Relaxed structures: amorphous Fe67B28W5

A learned potential made each cell by melting and quenching, and DFT then relaxed it at 0 K.

A cell of the glass, with its volume free (28 B, 67 Fe and 5 W atoms), relaxed in r2SCAN:
100
Lattice="10.0467 0 0 0 10.0467 0 0 0 10.0467" pbc="T T T"
Fe 0.495 2.442 0.32
Fe 5.425 1.372 0.441
Fe 6.951 9.227 0.392
B 9.373 6.015 0.646
Fe 1.193 9.659 0.551
Fe 2.426 4.352 0.767
Fe 6.476 5.468 0.782
W 2.86 1.706 0.857
Fe 9.217 8.206 1.125
Fe 8.736 0.692 1.215
Fe 4.163 9.273 1.168
Fe 3.671 6.653 1.255
B 8.907 2.804 1.448
Fe 1.219 6.58 1.365
Fe 6.967 2.753 1.614
W 4.714 3.87 1.805
Fe 0.314 4.351 1.822
Fe 6.083 7.548 1.913
B 2.405 8.335 1.909
B 6.691 0.514 2.028
Fe 8.456 6.365 2.443
B 0.002 9.838 2.463
Fe 0.259 1.87 2.742
Fe 2.243 0.178 2.891
B 4.805 6.072 2.915
Fe 7.973 9.069 2.947
Fe 4.998 1.342 2.961
Fe 2.677 2.813 3.051
Fe 2.814 5.19 3.126
B 2.107 7.115 3.096
B 5.758 9.361 3.112
Fe 8.535 3.914 3.313
Fe 6.514 5.16 3.348
Fe 0.283 8.029 3.388
Fe 3.97 7.957 3.432
B 6.235 3.083 3.548
Fe 7.814 1.654 3.629
B 0.867 3.661 3.808
Fe 0.485 5.672 3.915
B 3.437 1.356 4.319
Fe 6.418 7.562 4.282
Fe 4.46 3.541 4.488
W 9.752 0.203 4.774
Fe 1.521 1.898 4.805
Fe 8.424 6.073 4.876
B 8.521 8.301 4.881
Fe 4.598 9.788 4.937
Fe 4.634 5.892 5.089
Fe 2.242 6.728 5.057
Fe 2.161 9.319 5.118
Fe 6.983 9.755 5.095
Fe 6.984 4.051 5.383
Fe 5.888 1.883 5.509
Fe 9.522 3.204 5.516
W 2.24 4.303 5.594
B 3.722 7.912 5.55
B 8.042 1.599 5.722
Fe 0.2 7.575 5.78
B 6.526 6.132 5.874
Fe 3.291 1.855 6.339
B 1.411 0.713 6.484
B 9.002 9.103 6.596
Fe 7.738 7.583 6.724
B 1.219 2.551 6.803
B 2.38 7.853 6.765
B 5.099 0.477 6.924
W 5.371 8.06 6.9
Fe 4.834 3.776 7.008
Fe 9.452 1.001 7.178
B 0.691 4.281 7.167
Fe 8.873 5.294 7.196
Fe 3.676 6.107 7.333
Fe 3.24 9.689 7.285
Fe 7.197 0.162 7.35
Fe 7.502 2.933 7.363
Fe 1.302 6.211 7.438
Fe 0.913 9.062 7.643
B 9.497 7.424 7.704
Fe 6.422 5.449 7.945
B 5.997 1.641 8.102
Fe 9.767 2.956 8.272
Fe 2.432 3.713 8.373
Fe 1.687 1.287 8.474
Fe 4.063 1.751 8.492
B 6.872 8.404 8.51
Fe 8.827 9.17 8.886
Fe 5.172 9.664 8.862
Fe 2.993 7.91 9.014
B 9.861 0.85 9.267
Fe 7.861 1.654 9.334
Fe 6.008 3.412 9.321
Fe 8.039 6.79 9.29
B 3.142 0.02 9.379
Fe 0.476 4.942 9.377
Fe 4.329 5.216 9.426
B 2.321 5.94 9.41
Fe 0.537 7.351 9.383
Fe 5.432 7.351 9.601
B 4.007 3.24 9.841
Fe 8.288 4.193 9.782

A cell of the glass, with its volume free (28 B, 67 Fe and 5 W atoms), relaxed in r2SCAN:
100
Lattice="10.07 0 0 0 10.07 0 0 0 10.07" pbc="T T T"
Fe 7.3 6.563 -0.001
Fe 9.023 4.703 0.127
Fe 5.325 7.904 0.092
Fe 3.496 9.583 0.111
Fe 4.508 3.472 0.438
Fe 2.889 7.133 0.423
B 6.547 9.544 0.43
Fe 6.108 1.577 0.503
Fe 9.794 7.237 0.451
B 8.132 8.695 0.474
B 1.467 8.84 0.615
B 2.587 3.468 0.904
Fe 6.946 4.021 0.884
B 3.402 5.13 0.934
Fe 9.159 1.841 0.982
Fe 1.482 0.979 1.062
W 1.192 5.251 1.361
W 5.349 5.898 1.874
B 1.315 7.531 1.864
B 4.351 7.887 1.903
Fe 7.731 0.237 2.015
Fe 3.676 1.719 2.041
Fe 5.139 9.752 1.995
B 5.447 2.981 2.108
Fe 9.816 9.083 2.142
B 7.352 2.403 2.157
Fe 8.29 5.853 2.189
Fe 6.945 8.013 2.328
Fe 1.245 2.935 2.429
Fe 9.03 3.657 2.621
B 10.053 6.752 2.618
W 2.624 9.179 2.612
B 6.007 1.385 2.739
Fe 2.999 6.507 2.801
Fe 3.527 4.18 2.929
B 2.034 1.113 3.256
Fe 9.954 1.212 3.304
Fe 6.629 4.081 3.313
B 6.907 6.201 3.621
Fe 0.991 5.12 3.95
Fe 1.11 7.744 3.99
Fe 4.603 8.001 4.026
Fe 4.879 2.517 4.199
Fe 6.221 9.837 4.157
W 7.573 1.874 4.405
Fe 8.946 6.74 4.4
Fe 8.784 9.279 4.418
Fe 2.3 2.724 4.531
Fe 5.158 5.462 4.539
Fe 3.62 0.537 4.799
Fe 9.883 3.205 4.927
Fe 1.185 10.05 4.861
B 3.715 4.136 5.228
Fe 7.86 4.64 5.169
Fe 2.956 6.235 5.188
Fe 6.828 7.547 5.178
B 9.431 1.007 5.399
B 9.852 5.165 5.711
B 5.825 1.227 5.758
Fe 2.608 8.454 5.947
Fe 5.868 3.569 6.049
B 4.919 7.024 6.015
B 8.674 8.111 6.194
B 6.336 5.739 6.274
Fe 0.541 7.113 6.289
Fe 5.048 9.121 6.26
Fe 1.15 1.835 6.425
Fe 1.724 4.514 6.389
Fe 7.454 9.852 6.522
Fe 3.499 2.728 6.837
Fe 8.398 6.202 6.801
B 4.518 0.928 6.873
Fe 8.436 2.053 6.9
Fe 4.321 5.27 7.017
Fe 9.974 9.668 7.035
B 2.291 6.326 7.279
Fe 2.802 0.132 7.528
Fe 9.639 4.041 7.58
Fe 6.304 7.277 7.725
Fe 6.006 1.957 7.836
B 1.544 3.175 7.997
Fe 6.982 4.704 8.037
W 3.856 7.632 8.049
B 4.757 3.673 8.269
Fe 8.837 7.993 8.348
Fe 1.464 8.187 8.545
Fe 0.276 1.504 8.588
Fe 5.364 9.83 8.58
Fe 0.726 5.864 8.683
B 8.726 5.911 8.707
Fe 2.787 4.611 8.899
Fe 7.853 0.419 8.969
Fe 8.093 2.8 9.12
B 7.009 8.568 9.129
B 1.692 0.075 9.27
Fe 2.886 1.945 9.257
B 6.099 3.34 9.301
Fe 5.058 5.536 9.431
Fe 9.846 9.671 9.834
Fe 0.757 3.289 9.951

A cell of the glass, with its volume free (28 B, 67 Fe and 5 W atoms), relaxed in r2SCAN:
100
Lattice="10.0594 0 0 0 10.0594 0 0 0 10.0594" pbc="T T T"
Fe 5.94 3.289 0.32
Fe 3.734 4.261 0.269
Fe 5.613 5.99 0.315
B 6.805 9.133 0.347
Fe 3.241 0.129 0.396
Fe 1.746 2.63 0.528
Fe 1.43 5.476 0.546
Fe 2.536 7.892 0.473
Fe 8.2 2.378 0.763
B 3.534 6.061 1.077
Fe 0.204 0.919 1.248
Fe 9.464 8.722 1.299
Fe 8.923 6.326 1.429
Fe 4.047 2.054 1.549
B 0.827 7.279 1.59
B 6.228 1.737 1.668
B 4.391 7.505 1.689
Fe 7.723 0.235 1.765
Fe 6.64 7.707 1.76
Fe 5.259 9.852 1.813
B 2.212 1.112 1.865
Fe 9.927 3.778 1.932
Fe 7.31 4.619 1.975
B 3.37 8.836 2.272
Fe 2.604 4.366 2.467
B 0.657 5.71 2.459
B 9.167 1.875 2.605
Fe 5.064 5.682 2.623
Fe 1.385 9.345 2.58
Fe 2.492 6.825 2.785
B 8.317 8.416 2.947
Fe 5.422 3.064 3.115
Fe 1.16 2.031 3.323
B 9.04 5.278 3.282
Fe 3.38 0.547 3.548
Fe 7.324 1.794 3.538
Fe 10.023 7.387 3.6
Fe 9.367 0.089 3.677
Fe 7.374 6.786 3.824
Fe 6.822 9.403 3.752
W 4.76 8.079 3.875
Fe 9.181 3.247 4.187
B 4.716 4.586 4.207
Fe 0.924 4.81 4.241
Fe 3.293 2.966 4.335
Fe 7.016 4.43 4.381
Fe 2.419 8.511 4.588
B 1.378 0.477 4.683
Fe 3.168 5.661 5.05
B 7.671 0.44 5.178
Fe 5.498 1.035 5.164
B 0.48 9.115 5.217
Fe 8.917 5.683 5.309
Fe 5.514 6.181 5.318
Fe 8.556 8.456 5.388
Fe 1.313 2.634 5.621
B 4.057 9.534 5.576
Fe 9.631 0.992 5.947
Fe 7.444 2.454 5.881
Fe 5.042 3.667 5.904
Fe 6.157 8.675 5.916
W 0.967 7.035 6.008
B 7.317 6.847 6.104
B 1.454 4.804 6.189
Fe 3.387 1.62 6.411
Fe 3.697 7.665 6.621
Fe 9.631 3.92 6.725
Fe 1.985 9.668 6.72
Fe 7.082 4.725 6.927
B 4.37 5.591 6.919
Fe 7.432 0.292 7.213
Fe 3.04 4.033 7.243
B 7.722 8.229 7.456
Fe 9.751 8.847 7.457
Fe 5.682 2.266 7.615
Fe 8.833 6.477 7.552
W 4.716 9.948 7.718
W 5.947 6.88 7.911
B 9.647 0.837 7.967
Fe 1.28 2.207 7.998
B 1.779 7.809 7.983
Fe 1.041 5.546 8.091
W 8.073 2.498 8.334
B 2.736 0.65 8.367
Fe 5.244 4.458 8.438
B 3.024 8.856 8.644
B 6.597 9.032 8.645
Fe 3.289 6.257 8.79
Fe 3.739 2.296 9.02
B 2.086 4.031 9.087
Fe 1.051 9.894 9.232
Fe 7.619 4.9 9.428
Fe 8.529 9.937 9.445
B 9.854 1.683 9.476
Fe 9.935 3.867 9.503
B 9.448 5.85 9.468
Fe 0.353 7.573 9.54
Fe 7.868 7.471 9.595
Fe 6.147 0.932 9.742
Fe 4.932 8.329 9.79

A cell of the glass, with its volume free (28 B, 67 Fe and 5 W atoms), relaxed in r2SCAN:
100
Lattice="10.0585 0 0 0 10.0585 0 0 0 10.0585" pbc="T T T"
Fe 0.586 4.97 0.011
Fe 1.167 0.841 0.213
Fe 6.124 7.208 0.151
Fe 9.513 8.874 0.286
Fe 6.068 0.531 0.438
Fe 3.236 5.951 0.368
Fe 8.641 1.388 0.565
Fe 4.023 8.358 0.634
Fe 8.612 4.02 0.692
B 6.875 5.317 0.9
Fe 8.631 6.614 0.936
B 4.179 3.998 1.065
Fe 1.129 6.942 1.247
W 6.328 3.099 1.414
Fe 3.392 0.946 1.551
Fe 0.916 2.762 1.717
B 3.031 2.907 1.807
Fe 7.655 8.747 2.007
Fe 1.728 9.077 1.991
Fe 5.058 5.643 2.112
B 6.822 6.778 2.079
Fe 2.402 4.76 2.305
B 9.742 8.228 2.302
B 3.76 9.142 2.412
Fe 9.679 0.32 2.49
Fe 9.994 5.139 2.524
B 1.546 0.905 2.569
Fe 8.861 2.803 2.689
Fe 7.326 0.931 2.799
Fe 7.637 5.059 2.847
Fe 5.383 8.091 2.959
Fe 4.49 3.46 3.114
Fe 3.169 7.045 3.168
Fe 5.008 0.9 3.461
B 0.516 1.862 3.66
Fe 2.599 2.185 3.781
B 1.432 5.79 3.863
Fe 0.97 7.765 3.857
Fe 6.731 3.065 3.985
B 6.832 9.3 3.95
Fe 7.249 7.123 4.168
B 8.836 4.051 4.281
Fe 8.854 8.913 4.287
Fe 3.285 9.314 4.341
Fe 0.825 3.819 4.43
Fe 5.574 5.342 4.522
Fe 1.047 0.041 4.696
Fe 3.271 5.055 4.771
Fe 9.403 6.13 4.793
B 5.368 9.321 4.813
B 7.555 4.953 4.949
Fe 8.89 1.863 4.958
Fe 6.688 0.928 5.319
W 4.52 2.821 5.543
B 2.829 1.037 5.57
B 0.301 8.133 5.721
W 4.838 7.455 5.829
Fe 1.036 2.026 6.047
B 2.359 3.644 6.049
Fe 1.337 5.741 6.032
Fe 6.768 3.401 6.319
B 8.764 7.699 6.261
Fe 6.93 8.819 6.315
Fe 4.33 0.029 6.392
Fe 2.303 8.049 6.392
Fe 9.035 3.871 6.482
Fe 7.358 6.238 6.463
Fe 9.254 9.992 6.501
B 3.256 6.187 6.715
B 7.887 1.676 6.932
Fe 5.311 5.219 6.939
Fe 1.773 0.158 7.411
Fe 3.26 2.117 7.486
Fe 5.788 1.258 7.618
Fe 9.549 5.887 7.597
Fe 0.154 8.205 7.744
B 5.184 3.318 7.773
Fe 1.082 3.809 7.774
Fe 3.34 4.454 7.808
B 3.599 8.88 7.833
B 6.082 6.889 7.995
Fe 9.635 1.81 8.055
Fe 1.79 6.213 8.409
Fe 4.067 6.989 8.44
Fe 8.009 7.721 8.471
Fe 5.663 8.959 8.489
Fe 7.874 0.168 8.585
B 1.578 1.947 8.574
B 9.25 3.911 8.686
B 0.036 9.987 8.679
Fe 7.552 5.34 8.797
W 7.257 2.781 8.855
Fe 3.681 0.431 9.202
B 0.023 7.008 9.429
W 1.917 8.495 9.382
Fe 5.272 4.869 9.519
Fe 4.708 2.507 9.584
B 0.338 2.882 9.68
Fe 2.5 3.37 9.894
B 7.332 8.902 10.048
